Relaxed structures from a DFT study of C at the coincidence interface of Mo(001) with TiN(001)

They can include metastable forms and reference structures, such as a clean host or a free molecule. Learned potentials proposed many of the starting structures, and made any amorphous part.

A periodic cell (CMo74N36Ti36), relaxed in r2SCAN with the first 26 atoms held:
147
Lattice="6.3013 6.3013 0 -6.3013 6.3013 0 -0.3913 -0.3913 23.6406" pbc="T T T"
Ti 0.128 2.231 19.224
N -2.032 6.373 19.151
Ti 2.118 4.221 19.257
N -4.114 4.291 19.339
Ti 0.077 6.375 19.267
Ti -2.03 8.482 19.267
Ti 2.101 8.51 19.252
Ti 0.106 10.506 19.252
Ti -2.035 4.213 19.351
N 0.045 4.298 19.352
N 4.235 4.281 19.358
N 2.178 6.338 19.358
Ti -4.191 6.37 19.351
Ti 4.269 6.372 19.354
N 0.043 8.448 19.354
N -4.107 8.45 19.352
N 0.029 0.049 19.465
N -2.054 2.132 19.465
Mo -3.588 4.816 21.495
Mo -0.289 4.812 21.5
Mo 2.977 5.08 21.509
Mo -3.592 8.115 21.5
Mo -0.277 8.128 21.508
Mo -0.518 1.585 21.584
Mo 3.044 7.966 21.555
Mo -0.438 11.449 21.555
Mo 0.094 2.199 0.974
Mo -3.059 5.347 0.957
Mo 0.081 5.349 0.958
Mo 3.219 5.322 0.966
Mo -3.055 8.486 0.96
Mo 0.075 8.48 0.961
Mo 3.217 8.498 0.978
Mo 0.093 11.622 0.978
Mo -1.481 3.784 2.502
Mo 1.671 3.775 2.498
Mo -4.622 6.924 2.502
Mo -1.477 6.928 2.487
Mo 1.662 6.923 2.506
Mo 4.819 6.923 2.545
Mo -1.482 10.068 2.506
Mo 1.67 10.076 2.501
Mo 0.109 2.214 4.091
Mo -3.04 5.365 4.091
Mo 0.106 5.373 4.103
Mo 3.252 5.356 4.108
Mo -3.033 8.512 4.105
Mo 0.11 8.515 4.116
Mo 3.251 8.508 4.102
Mo 0.103 11.656 4.102
Mo -1.457 3.808 5.629
Mo 1.701 3.805 5.638
Mo -4.599 6.947 5.629
Mo 4.831 6.936 5.638
Mo 1.695 10.1 5.633
Mo 1.697 6.949 5.673
Mo -1.446 6.959 5.664
Mo -1.457 10.102 5.672
Mo 0.126 2.23 7.155
Mo -2.981 5.422 7.197
Mo 3.276 5.377 7.247
Mo 3.269 8.528 7.222
Mo 0.124 11.672 7.224
Mo 0.133 5.431 7.255
Mo -2.973 8.538 7.254
Mo 0.135 8.54 7.272
Mo -1.296 3.724 8.694
Mo 1.574 3.677 8.711
Mo 4.932 7.034 8.695
Mo -4.682 7.109 8.693
Mo 1.875 10.28 8.661
Mo 1.74 6.848 8.846
Mo -1.554 10.142 8.847
Mo -1.496 6.908 8.908
Mo 0.34 8.738 10.132
Mo 3.103 8.475 10.301
Mo 0.069 11.504 10.306
Mo 0.131 2.231 10.551
Mo 0.101 5.83 10.697
Mo -2.581 8.503 10.695
C -4.379 4.024 10.776
Mo -2.158 4.388 10.973
Mo 2.249 4.354 11.021
Mo -4.018 6.248 10.973
Mo 4.078 6.183 11.007
Ti 0.002 8.407 12.759
N 0.027 2.131 12.895
Ti -4.257 4.147 12.905
N 0.038 6.322 12.859
N -2.083 8.443 12.857
Ti 0.034 0.061 12.96
Ti -2.044 2.139 12.961
Ti 2.085 2.137 12.982
N -2.072 4.24 13.015
Ti 0.032 4.189 12.981
N 2.134 4.238 13.043
N -4.166 6.333 13.015
N 4.238 6.341 13.023
Ti -2.023 6.381 13.002
Ti 2.101 6.432 13.014
N 2.136 8.421 13.038
Ti -1.975 10.506 13.012
N 0.015 10.542 13.036
Ti -2.07 4.231 15.043
Ti -4.175 6.334 15.043
N -2.065 6.341 15.043
N 0.039 0.042 15.088
N -2.062 2.143 15.087
Ti 0.046 2.15 15.127
N -4.163 4.243 15.093
Ti 2.133 4.237 15.068
N 0.035 4.251 15.078
N 4.245 4.25 15.083
N 2.146 6.349 15.083
Ti 0.044 6.358 15.051
Ti 4.252 6.355 15.061
N -4.153 8.44 15.078
Ti -2.045 8.45 15.051
N 0.036 8.442 15.057
Ti 2.119 8.459 15.127
Ti 0.052 10.524 15.127
N 0.048 2.153 17.192
N -2.053 4.242 17.209
Ti -4.133 4.273 17.222
Ti 0.028 4.274 17.199
N 2.15 4.253 17.188
Ti 4.246 4.282 17.217
Ti -2.063 6.343 17.189
N -4.164 6.352 17.209
N 0.056 6.354 17.185
Ti 2.178 6.351 17.216
N 4.256 6.36 17.23
Ti -4.132 8.433 17.198
Ti 0.034 8.438 17.205
N -2.051 8.462 17.184
N 2.152 8.454 17.209
N 0.048 10.556 17.209
Ti 0.034 0.054 17.253
Ti -2.051 2.137 17.253
Mo -1.899 6.507 22.932
Mo -1.896 3.38 23.014
Mo 1.257 3.36 22.982
Mo -5.026 6.51 23.013
Mo 1.232 6.511 22.981
Mo -1.893 9.638 22.98
Mo 1.244 9.648 22.987
Mo 4.394 6.498 23.161

A periodic cell (CMo74N36Ti36), relaxed in r2SCAN with the first 26 atoms held:
147
Lattice="6.3013 6.3013 0 -6.3013 6.3013 0 -0.3913 -0.3913 23.6406" pbc="T T T"
Ti 0.128 2.231 19.224
N -2.032 6.373 19.151
Ti 2.118 4.221 19.257
N -4.114 4.291 19.339
Ti 0.077 6.375 19.267
Ti -2.03 8.482 19.267
Ti 2.101 8.51 19.252
Ti 0.106 10.506 19.252
Ti -2.035 4.213 19.351
N 0.045 4.298 19.352
N 4.235 4.281 19.358
N 2.178 6.338 19.358
Ti -4.191 6.37 19.351
Ti 4.269 6.372 19.354
N 0.043 8.448 19.354
N -4.107 8.45 19.352
N 0.029 0.049 19.465
N -2.054 2.132 19.465
Mo -3.588 4.816 21.495
Mo -0.289 4.812 21.5
Mo 2.977 5.08 21.509
Mo -3.592 8.115 21.5
Mo -0.277 8.128 21.508
Mo -0.518 1.585 21.584
Mo 3.044 7.966 21.555
Mo -0.438 11.449 21.555
Mo 0.096 2.146 0.976
Mo -3.062 5.294 0.963
Mo 0.083 5.296 0.956
Mo 3.222 5.269 0.96
Mo -3.054 8.431 0.959
Mo 0.076 8.426 0.96
Mo 3.216 8.444 0.978
Mo 0.091 11.569 0.979
Mo -1.482 3.708 2.499
Mo 1.674 3.697 2.494
Mo -4.623 6.846 2.506
Mo -1.479 6.849 2.488
Mo 1.664 6.845 2.492
Mo 4.821 6.844 2.549
Mo -1.478 9.99 2.503
Mo 1.669 9.998 2.514
Mo 0.11 2.111 4.091
Mo -3.047 5.265 4.109
Mo 0.103 5.267 4.093
Mo 3.26 5.256 4.092
Mo -3.031 8.412 4.103
Mo 0.111 8.407 4.115
Mo 3.252 8.417 4.101
Mo 0.108 11.549 4.112
Mo -1.467 3.685 5.621
Mo 1.705 3.676 5.628
Mo -4.601 6.819 5.64
Mo 1.699 6.823 5.629
Mo 4.843 6.812 5.645
Mo -1.456 6.824 5.67
Mo -1.445 9.967 5.666
Mo 1.695 9.975 5.675
Mo 0.127 2.095 7.155
Mo 3.318 5.201 7.196
Mo 0.124 5.253 7.224
Mo 3.269 8.397 7.222
Mo -3.022 5.244 7.251
Mo -2.972 8.388 7.253
Mo 0.137 8.381 7.271
Mo 0.135 11.494 7.255
Mo 1.623 3.515 8.695
Mo -1.368 3.592 8.692
Mo 1.872 6.644 8.662
Mo -4.728 6.949 8.71
Mo 5.006 6.903 8.698
Mo -1.55 6.784 8.849
Mo 1.74 10.074 8.844
Mo -1.497 10.021 8.908
Mo 0.341 8.185 10.135
Mo 0.073 5.419 10.309
Mo 3.106 8.447 10.301
Mo 0.131 2.085 10.55
Mo -2.572 8.43 10.698
Mo 0.1 11.091 10.699
C 1.927 6.599 10.774
Mo -2.229 4.441 10.997
Mo 2.289 4.375 10.973
Mo 4.15 6.23 10.977
Mo -4.054 6.273 11.021
Ti 0.001 8.522 12.764
N 0.028 2.186 12.894
Ti 2.048 6.477 12.899
N -2.083 8.483 12.859
N 0.037 10.605 12.875
Ti 0.029 0.132 12.977
Ti -2.044 2.183 12.959
Ti 2.087 2.19 12.982
Ti -4.202 4.191 13.014
N -2.065 4.284 13.009
Ti 0.038 4.258 12.962
N 2.137 4.292 13.023
N -4.169 6.387 13.034
Ti -1.973 6.42 13.003
N 0.018 6.387 13.017
N 4.231 6.385 13.025
N 2.137 8.501 13.037
Ti -2.025 10.547 13.013
Ti -2.052 4.268 15.043
Ti -4.17 6.383 15.048
Ti -2.046 8.482 15.05
N 0.037 0.072 15.091
N -2.061 2.179 15.086
Ti 0.046 2.175 15.128
N 2.148 2.181 15.077
N -4.156 4.278 15.083
N 0.038 4.282 15.073
Ti 2.127 4.289 15.062
N 4.24 4.283 15.072
N -2.059 6.375 15.054
Ti 0.058 6.4 15.103
N 2.139 6.384 15.092
Ti 4.233 6.392 15.063
N 0.036 8.487 15.055
Ti 2.118 8.469 15.124
Ti 0.043 10.567 15.076
Ti 0.03 0.067 17.246
N 0.047 2.169 17.191
Ti -4.132 4.295 17.201
N -2.052 4.256 17.21
Ti 0.032 4.286 17.205
N 2.15 4.272 17.185
Ti 4.247 4.303 17.205
N -4.164 6.37 17.211
Ti -2.066 6.362 17.197
N 0.055 6.372 17.205
Ti 2.181 6.374 17.237
N 4.255 6.376 17.226
Ti -4.131 8.451 17.198
N -2.051 8.48 17.184
Ti 0.033 8.461 17.205
N 2.152 8.472 17.209
N 0.048 10.575 17.187
Ti -2.052 2.149 17.253
Mo -1.9 6.481 22.936
Mo 1.252 3.334 22.978
Mo -1.896 3.358 23.014
Mo -5.026 6.483 23.015
Mo 1.232 6.486 22.974
Mo -1.894 9.614 22.976
Mo 1.246 9.623 22.99
Mo 4.395 6.475 23.164

A periodic cell (CMo73N36Ti36), relaxed in r2SCAN with the first 26 atoms held:
146
Lattice="6.3013 6.3013 0 -6.3013 6.3013 0 -0.3913 -0.3913 23.6406" pbc="T T T"
Ti 0.128 2.231 19.224
N -2.032 6.373 19.151
Ti 2.118 4.221 19.257
N -4.114 4.291 19.339
Ti 0.077 6.375 19.267
Ti -2.03 8.482 19.267
Ti 2.101 8.51 19.252
Ti 0.106 10.506 19.252
Ti -2.035 4.213 19.351
N 0.045 4.298 19.352
N 4.235 4.281 19.358
N 2.178 6.338 19.358
Ti -4.191 6.37 19.351
Ti 4.269 6.372 19.354
N 0.043 8.448 19.354
N -4.107 8.45 19.352
N 0.029 0.049 19.465
N -2.054 2.132 19.465
Mo -3.588 4.816 21.495
Mo -0.289 4.812 21.5
Mo 2.977 5.08 21.509
Mo -3.592 8.115 21.5
Mo -0.277 8.128 21.508
Mo -0.518 1.585 21.584
Mo 3.044 7.966 21.555
Mo -0.438 11.449 21.555
Mo 0.067 2.17 0.996
Mo -3.087 5.317 0.984
Mo 0.053 5.319 0.976
Mo 3.193 5.295 0.971
Mo -3.084 8.457 0.978
Mo 0.045 8.45 0.976
Mo 3.189 8.468 0.996
Mo 0.064 11.593 0.995
Mo -1.523 3.74 2.534
Mo 1.63 3.732 2.54
Mo -4.664 6.88 2.533
Mo -1.522 6.881 2.526
Mo 1.62 6.881 2.523
Mo -1.521 10.022 2.524
Mo 1.628 10.031 2.537
Mo 4.782 6.884 2.578
Mo 0.06 2.161 4.131
Mo -3.095 5.308 4.149
Mo 0.051 5.313 4.136
Mo 3.204 5.305 4.101
Mo -3.09 8.454 4.138
Mo 0.048 8.451 4.142
Mo 3.198 8.464 4.139
Mo 0.061 11.6 4.138
Mo -1.529 3.742 5.682
Mo 1.623 3.723 5.702
Mo -4.662 6.874 5.682
Mo -1.529 6.874 5.746
Mo 1.612 6.893 5.686
Mo 4.782 6.883 5.678
Mo -1.508 10.014 5.688
Mo 1.632 10.034 5.696
Mo 3.206 5.305 7.124
Mo 0.075 2.175 7.25
Mo -3.1 5.302 7.319
Mo 0.086 5.305 7.305
Mo 0.048 8.449 7.301
Mo -3.095 8.487 7.307
Mo 3.173 8.455 7.273
Mo 0.054 11.574 7.274
Mo -1.403 3.586 8.755
Mo 4.821 6.92 8.782
Mo -4.817 6.999 8.753
Mo 1.731 6.815 8.881
Mo -1.584 10.128 8.887
Mo 1.695 10.098 8.855
Mo 1.676 3.774 8.972
Mo -1.625 6.779 8.96
C 3.213 5.311 9.264
Mo -0.034 8.347 10.137
Mo 0.04 5.48 10.484
Mo -2.915 8.442 10.49
Mo -0.038 2.062 10.563
Mo 2.626 8.525 10.811
Mo 0.122 11.032 10.808
Mo -2.185 4.368 11.017
Mo -4.036 6.221 11.018
Mo 4.051 6.155 10.976
N 0.077 6.321 12.776
N -2.084 8.482 12.774
Ti 0.087 8.495 12.783
N 0.06 2.164 12.882
Ti -1.959 6.445 12.927
N 2.178 8.458 12.904
N 0.053 10.583 12.903
Ti 0.029 0.112 12.976
Ti -1.992 2.134 12.977
Ti 2.113 2.211 12.962
Ti -4.178 4.226 13.037
Ti 0.106 4.217 12.961
N -2.035 4.259 13.023
N 2.157 4.261 13.03
Ti 2.103 6.33 12.991
N -4.146 6.37 13.023
N 4.249 6.353 13.047
Ti -2.075 10.51 12.991
Ti -2.033 4.267 15.038
Ti -4.138 6.371 15.037
N -2.037 6.368 15.016
Ti 0.056 6.375 15.036
Ti -2.03 8.463 15.035
N 0.056 8.461 15.004
Ti 0.055 10.553 15.05
N -2.05 2.159 15.088
Ti 0.049 2.153 15.102
N -4.139 4.266 15.085
N 0.057 4.268 15.066
Ti 2.154 4.258 15.105
N 4.256 4.259 15.06
N -6.246 6.355 15.088
N 2.155 6.36 15.06
Ti 4.251 6.355 15.07
N -4.137 8.462 15.065
Ti 2.149 8.462 15.051
Ti 0.04 0.058 17.249
N 0.057 2.162 17.183
Ti -4.124 4.281 17.187
N -2.044 4.251 17.203
Ti 0.036 4.282 17.196
N 2.157 4.261 17.201
Ti 4.26 4.29 17.205
N -4.155 6.362 17.204
Ti -2.051 6.355 17.189
N 0.064 6.365 17.174
Ti 2.185 6.365 17.206
N 4.262 6.367 17.23
Ti -4.123 8.441 17.195
Ti 0.043 8.449 17.183
N -2.041 8.47 17.173
N 2.158 8.463 17.18
N 0.058 10.563 17.18
Ti -2.047 2.143 17.25
Mo 1.238 3.342 22.999
Mo -1.911 3.365 23.03
Mo -5.039 6.494 23.028
Mo -1.915 6.488 22.957
Mo 1.221 6.496 22.988
Mo -1.909 9.626 22.99
Mo 1.23 9.635 23.003
Mo 4.382 6.486 23.18

A slab (CMo74N36Ti36), relaxed in r2SCAN with the first 26 atoms held:
147
Lattice="6.3013 6.3013 0 -6.3013 6.3013 0 0 0 35.49" pbc="T T F"
Ti 0.128 2.231 12.841
N -2.032 6.373 12.768
Ti 2.118 4.221 12.874
Ti 0.077 6.375 12.884
Ti -2.03 8.482 12.884
Ti 2.101 8.51 12.869
Ti 0.106 10.506 12.869
Ti -2.035 4.213 12.968
N -4.114 4.291 12.956
N 0.045 4.298 12.969
N 4.235 4.281 12.975
N 2.178 6.338 12.975
Ti -4.191 6.37 12.968
Ti 4.269 6.372 12.971
N 0.043 8.448 12.971
N -4.107 8.45 12.969
N 0.029 0.049 13.082
N -2.054 2.132 13.082
Mo -3.588 4.816 15.112
Mo -0.289 4.812 15.117
Mo 2.977 5.08 15.126
Mo -3.592 8.115 15.117
Mo -0.277 8.128 15.126
Mo -0.518 1.585 15.201
Mo 3.044 7.966 15.172
Mo -0.438 11.449 15.172
N 0.052 2.156 6.526
N -2.043 4.259 6.495
N 2.16 4.264 6.509
N -4.146 6.362 6.495
N 0.057 6.362 6.499
N 4.257 6.361 6.512
N -2.044 8.463 6.498
N 2.162 8.458 6.517
N 0.053 10.567 6.518
Ti 0.056 0.059 6.685
Ti -2.044 2.161 6.684
Ti 2.158 2.158 6.675
Ti -4.143 4.262 6.677
Ti 0.055 4.262 6.675
Ti 4.256 4.261 6.679
Ti -2.045 6.361 6.652
Ti 2.158 6.36 6.679
Ti 0.055 8.46 6.673
N -2.045 6.36 8.646
N 0.056 0.06 8.691
N -2.043 2.16 8.691
Ti 0.06 2.164 8.717
N 2.158 2.157 8.674
N -4.142 4.264 8.68
Ti -2.045 4.257 8.668
N 0.053 4.262 8.674
Ti 2.15 4.254 8.69
N 4.258 4.261 8.679
Ti -4.149 6.361 8.668
Ti 0.061 6.362 8.677
N 2.157 6.363 8.679
Ti 4.259 6.363 8.691
Ti -2.044 8.465 8.676
N 0.055 8.46 8.669
Ti 2.152 8.468 8.702
Ti 0.062 10.557 8.701
Ti 0.039 0.058 10.831
Ti -2.046 2.143 10.833
N 0.057 2.161 10.809
N -2.043 4.249 10.832
Ti -4.121 4.285 10.79
Ti 0.038 4.279 10.782
N 2.155 4.259 10.808
Ti 4.254 4.294 10.809
Ti -2.057 6.348 10.799
N -4.156 6.362 10.831
N 0.064 6.363 10.81
Ti 2.19 6.358 10.807
Ti -4.126 8.443 10.782
N -2.042 8.47 10.811
Ti 0.046 8.452 10.769
N 2.158 8.463 10.813
N 0.058 10.563 10.813
N 4.263 6.367 10.853
Mo 1.246 3.345 16.614
Mo -1.907 3.364 16.647
Mo -5.037 6.494 16.649
Mo -1.911 6.489 16.564
Mo 1.226 6.496 16.61
Mo -1.904 9.626 16.61
Mo 1.235 9.634 16.625
Mo 4.386 6.484 16.805
Mo -3.477 4.921 18.234
Mo -0.333 4.927 18.231
Mo 2.807 4.901 18.233
Mo -3.47 8.063 18.232
Mo -0.339 8.058 18.227
Mo 2.799 8.073 18.248
Mo -0.32 1.774 18.259
Mo -0.323 11.196 18.25
Mo -1.906 3.346 19.788
Mo 1.245 3.337 19.794
Mo -5.048 6.487 19.791
Mo -1.907 6.488 19.768
Mo 1.237 6.485 19.788
Mo -1.909 9.63 19.79
Mo 1.243 9.637 19.805
Mo 4.395 6.486 19.854
Mo -0.328 1.761 21.394
Mo -3.481 4.912 21.383
Mo -0.328 4.913 21.385
Mo 2.82 4.906 21.389
Mo -3.479 8.061 21.387
Mo -0.335 8.057 21.376
Mo 2.817 8.059 21.387
Mo -0.331 11.209 21.393
Mo -1.907 3.329 22.917
Mo -5.059 6.483 22.935
Mo 1.251 3.336 22.951
Mo -1.903 6.49 22.952
Mo 1.246 6.483 22.964
Mo 4.395 6.477 22.976
Mo -1.905 9.634 22.967
Mo 1.24 9.631 22.98
Mo -0.332 1.734 24.524
Mo -3.493 4.914 24.534
Mo -0.313 4.944 24.529
Mo 2.833 4.915 24.536
Mo 2.795 8.037 24.514
Mo -3.449 8.064 24.544
Mo -0.323 8.064 24.509
Mo -0.335 11.187 24.537
Mo -1.914 3.33 25.945
Mo 1.234 3.335 26.095
Mo -5.06 6.472 26.07
Mo -1.888 6.49 26.153
Mo 1.229 6.498 26.157
Mo 4.393 6.492 26.15
Mo -1.876 9.621 26.159
Mo 1.262 9.624 26.18
Mo -0.383 7.986 27.519
Mo 2.741 4.814 27.6
Mo 2.992 8.175 27.585
Mo -0.237 11.322 27.599
Mo -0.327 1.835 27.713
Mo -0.382 4.75 27.681
Mo -3.415 4.867 27.68
Mo -3.589 8.034 27.687
C -1.93 3.352 28.147
Mo 1.346 3.35 29.028
Mo -5.045 6.479 28.993

A slab (CMo73N36Ti36), relaxed in r2SCAN with the first 26 atoms held:
146
Lattice="6.3013 6.3013 0 -6.3013 6.3013 0 0 0 35.49" pbc="T T F"
Ti 0.128 2.231 12.841
N -2.032 6.373 12.768
Ti 2.118 4.221 12.874
Ti 0.077 6.375 12.884
Ti -2.03 8.482 12.884
Ti 2.101 8.51 12.869
Ti 0.106 10.506 12.869
Ti -2.035 4.213 12.968
N -4.114 4.291 12.956
N 0.045 4.298 12.969
N 4.235 4.281 12.975
N 2.178 6.338 12.975
Ti -4.191 6.37 12.968
Ti 4.269 6.372 12.971
N 0.043 8.448 12.971
N -4.107 8.45 12.969
N 0.029 0.049 13.082
N -2.054 2.132 13.082
Mo -3.588 4.816 15.112
Mo -0.289 4.812 15.117
Mo 2.977 5.08 15.126
Mo -3.592 8.115 15.117
Mo -0.277 8.128 15.126
Mo -0.518 1.585 15.201
Mo 3.044 7.966 15.172
Mo -0.438 11.449 15.172
N 0.052 2.156 6.526
N -2.043 4.259 6.495
N 2.16 4.264 6.509
N -4.146 6.362 6.495
N 0.057 6.362 6.499
N 4.257 6.362 6.512
N -2.044 8.463 6.499
N 2.162 8.458 6.517
N 0.053 10.567 6.517
Ti 0.056 0.06 6.685
Ti -2.045 2.161 6.684
Ti 2.157 2.158 6.675
Ti -4.143 4.262 6.677
Ti 0.055 4.262 6.675
Ti 4.256 4.261 6.679
Ti -2.045 6.361 6.652
Ti 2.158 6.36 6.679
Ti 0.055 8.46 6.673
N -2.045 6.361 8.646
N 0.056 0.061 8.691
N -2.043 2.16 8.691
Ti 0.06 2.164 8.717
N 2.158 2.157 8.674
N -4.142 4.264 8.68
Ti -2.045 4.257 8.668
N 0.053 4.263 8.674
Ti 2.15 4.254 8.69
N 4.258 4.261 8.679
Ti -4.149 6.361 8.668
Ti 0.061 6.362 8.676
N 2.157 6.363 8.679
Ti 4.259 6.363 8.692
Ti -2.043 8.465 8.676
N 0.055 8.46 8.669
Ti 2.151 8.468 8.702
Ti 0.062 10.557 8.701
Ti 0.039 0.058 10.831
Ti -2.046 2.144 10.833
N 0.057 2.162 10.809
N -2.043 4.249 10.832
Ti -4.121 4.285 10.791
Ti 0.038 4.279 10.782
N 2.155 4.259 10.808
Ti 4.254 4.294 10.809
Ti -2.057 6.348 10.799
N -4.156 6.362 10.831
N 0.064 6.363 10.81
Ti 2.19 6.358 10.807
Ti -4.126 8.443 10.782
N -2.042 8.471 10.81
Ti 0.046 8.452 10.769
N 2.158 8.463 10.813
N 0.058 10.563 10.813
N 4.263 6.367 10.853
Mo 1.243 3.348 16.615
Mo -1.913 6.491 16.565
Mo 1.224 6.499 16.615
Mo -1.906 9.629 16.612
Mo 1.232 9.638 16.626
Mo -1.909 3.366 16.653
Mo -5.04 6.497 16.652
Mo 4.383 6.487 16.808
Mo -3.48 4.925 18.234
Mo -0.338 4.931 18.23
Mo 2.801 4.907 18.234
Mo -3.474 8.069 18.23
Mo -0.343 8.062 18.229
Mo 2.795 8.079 18.248
Mo -0.328 11.201 18.249
Mo -0.325 1.78 18.257
Mo 1.239 3.343 19.797
Mo -1.912 3.352 19.804
Mo -5.055 6.492 19.797
Mo -1.912 6.495 19.77
Mo 1.231 6.491 19.797
Mo -1.916 9.637 19.789
Mo 1.237 9.643 19.807
Mo 4.389 6.493 19.856
Mo -0.338 1.771 21.39
Mo -3.485 4.917 21.378
Mo -0.336 4.921 21.382
Mo 2.81 4.917 21.386
Mo -3.486 8.07 21.381
Mo -0.341 8.067 21.378
Mo 2.812 8.069 21.386
Mo -0.339 11.215 21.386
Mo 1.238 3.349 22.949
Mo -5.065 6.49 22.934
Mo -1.913 3.34 22.963
Mo -1.909 6.493 22.953
Mo 1.238 6.497 22.987
Mo 4.383 6.493 22.978
Mo -1.914 9.643 22.959
Mo 1.237 9.638 22.982
Mo -0.367 1.778 24.521
Mo -3.474 4.893 24.518
Mo -0.344 4.941 24.537
Mo 2.814 4.936 24.536
Mo -3.456 8.076 24.52
Mo -0.327 8.07 24.523
Mo 2.799 8.072 24.524
Mo -0.352 11.193 24.517
Mo -5.063 6.482 25.966
Mo -1.93 3.33 26.145
Mo 1.236 3.339 26.079
Mo -1.898 9.632 26.143
Mo -1.902 6.498 26.15
Mo 1.237 6.521 26.196
Mo 4.376 6.498 26.155
Mo 1.237 9.645 26.195
Mo -0.482 8.079 27.539
Mo 2.948 8.079 27.538
Mo -0.276 4.815 27.614
Mo 2.741 4.807 27.614
Mo -3.577 5.078 27.584
Mo -0.244 11.376 27.585
Mo -0.201 1.741 27.654
Mo -3.619 8.039 27.654
C -5.063 6.477 28.169
Mo 1.234 3.387 29.005

A slab (Mo73N36Ti36), relaxed in r2SCAN with the first 26 atoms held:
145
Lattice="6.3013 6.3013 0 -6.3013 6.3013 0 0 0 35.49" pbc="T T F"
Ti 0.127 2.231 12.841
N -2.032 6.373 12.768
Ti 2.117 4.221 12.874
Ti 0.077 6.375 12.884
Ti -2.03 8.482 12.884
Ti 2.101 8.51 12.869
Ti 0.105 10.506 12.869
Ti -2.035 4.214 12.968
N -4.114 4.291 12.956
N 0.045 4.298 12.969
N 4.235 4.281 12.975
N 2.177 6.338 12.975
Ti -4.191 6.37 12.968
Ti 4.269 6.373 12.971
N 0.043 8.448 12.971
N -4.107 8.45 12.969
N 0.029 0.05 13.082
N -2.054 2.132 13.082
Mo -3.588 4.817 15.112
Mo -0.289 4.813 15.117
Mo 2.977 5.08 15.126
Mo -3.592 8.116 15.117
Mo -0.277 8.128 15.126
Mo -0.519 1.585 15.201
Mo 3.044 7.967 15.172
Mo -0.438 11.449 15.172
N 0.052 2.156 6.526
N -2.043 4.259 6.495
N 2.161 4.264 6.509
N -4.146 6.362 6.495
N 0.057 6.361 6.499
N 4.258 6.361 6.512
N -2.044 8.463 6.498
N 2.162 8.458 6.517
N 0.053 10.567 6.517
Ti 0.056 0.059 6.685
Ti -2.044 2.161 6.684
Ti 2.158 2.158 6.675
Ti -4.143 4.262 6.677
Ti 0.055 4.262 6.675
Ti 4.256 4.261 6.679
Ti -2.044 6.361 6.652
Ti 2.158 6.36 6.679
Ti 0.056 8.46 6.673
N -2.044 6.36 8.646
N 0.056 0.06 8.691
N -2.043 2.16 8.691
Ti 0.06 2.164 8.717
N -4.142 4.264 8.68
Ti -2.045 4.257 8.668
N 0.053 4.262 8.674
Ti 2.151 4.254 8.69
N 4.259 4.261 8.678
Ti -4.149 6.36 8.669
Ti 0.061 6.362 8.677
N 2.158 6.362 8.679
Ti 4.259 6.363 8.692
N -4.143 8.458 8.674
Ti -2.043 8.465 8.676
N 0.055 8.46 8.669
Ti 2.152 8.468 8.701
Ti 0.063 10.557 8.701
Ti 0.039 0.058 10.83
Ti -2.046 2.143 10.832
N 0.057 2.161 10.809
N -2.043 4.249 10.832
Ti -4.12 4.285 10.791
Ti 0.038 4.279 10.782
N 2.156 4.259 10.808
Ti 4.254 4.294 10.809
Ti -2.057 6.348 10.798
N -4.156 6.362 10.831
N 0.065 6.363 10.81
Ti 2.191 6.358 10.807
Ti -4.126 8.443 10.782
N -2.042 8.47 10.81
Ti 0.047 8.452 10.77
N 2.159 8.463 10.813
N 0.058 10.563 10.813
N 4.263 6.367 10.853
Mo 1.242 3.346 16.614
Mo -1.915 6.49 16.564
Mo 1.224 6.498 16.614
Mo -1.907 9.628 16.614
Mo 1.232 9.637 16.626
Mo -1.909 3.365 16.655
Mo -5.04 6.496 16.655
Mo 4.383 6.486 16.808
Mo -3.481 4.924 18.233
Mo -0.338 4.929 18.23
Mo 2.802 4.905 18.234
Mo -3.475 8.067 18.23
Mo -0.344 8.061 18.228
Mo 2.796 8.078 18.247
Mo -0.326 11.2 18.247
Mo -0.325 1.778 18.256
Mo 1.239 3.342 19.794
Mo -1.912 3.35 19.81
Mo -5.054 6.492 19.81
Mo -1.91 6.494 19.769
Mo 1.231 6.489 19.795
Mo -1.915 9.635 19.796
Mo 1.237 9.642 19.809
Mo 4.389 6.492 19.855
Mo -0.336 1.767 21.389
Mo -3.487 4.917 21.376
Mo -0.337 4.917 21.379
Mo 2.813 4.915 21.384
Mo -3.486 8.067 21.38
Mo -0.338 8.065 21.374
Mo 2.812 8.069 21.382
Mo -0.336 11.216 21.383
Mo 1.239 3.34 22.939
Mo -1.913 6.491 22.943
Mo -1.915 3.339 22.971
Mo -5.065 6.488 22.97
Mo 1.24 6.494 22.966
Mo 4.389 6.491 22.976
Mo -1.91 9.642 22.966
Mo 1.238 9.642 22.982
Mo -0.347 1.755 24.526
Mo -3.499 4.905 24.512
Mo -0.345 4.924 24.525
Mo 2.824 4.926 24.525
Mo -3.479 8.059 24.524
Mo -0.328 8.075 24.515
Mo 2.803 8.075 24.509
Mo -0.329 11.207 24.512
Mo 1.238 3.34 26.062
Mo -1.915 6.488 26.11
Mo 1.238 6.518 26.15
Mo 4.387 6.492 26.147
Mo -1.941 3.341 26.154
Mo -5.064 6.464 26.152
Mo -1.884 9.641 26.152
Mo 1.239 9.642 26.198
Mo -3.377 5.018 27.53
Mo -0.461 7.931 27.538
Mo 2.856 8.021 27.511
Mo -0.4 11.284 27.516
Mo -0.251 1.843 27.593
Mo -0.258 4.849 27.598
Mo 2.738 4.831 27.592
Mo -3.552 8.145 27.597
Mo 1.243 3.341 28.982
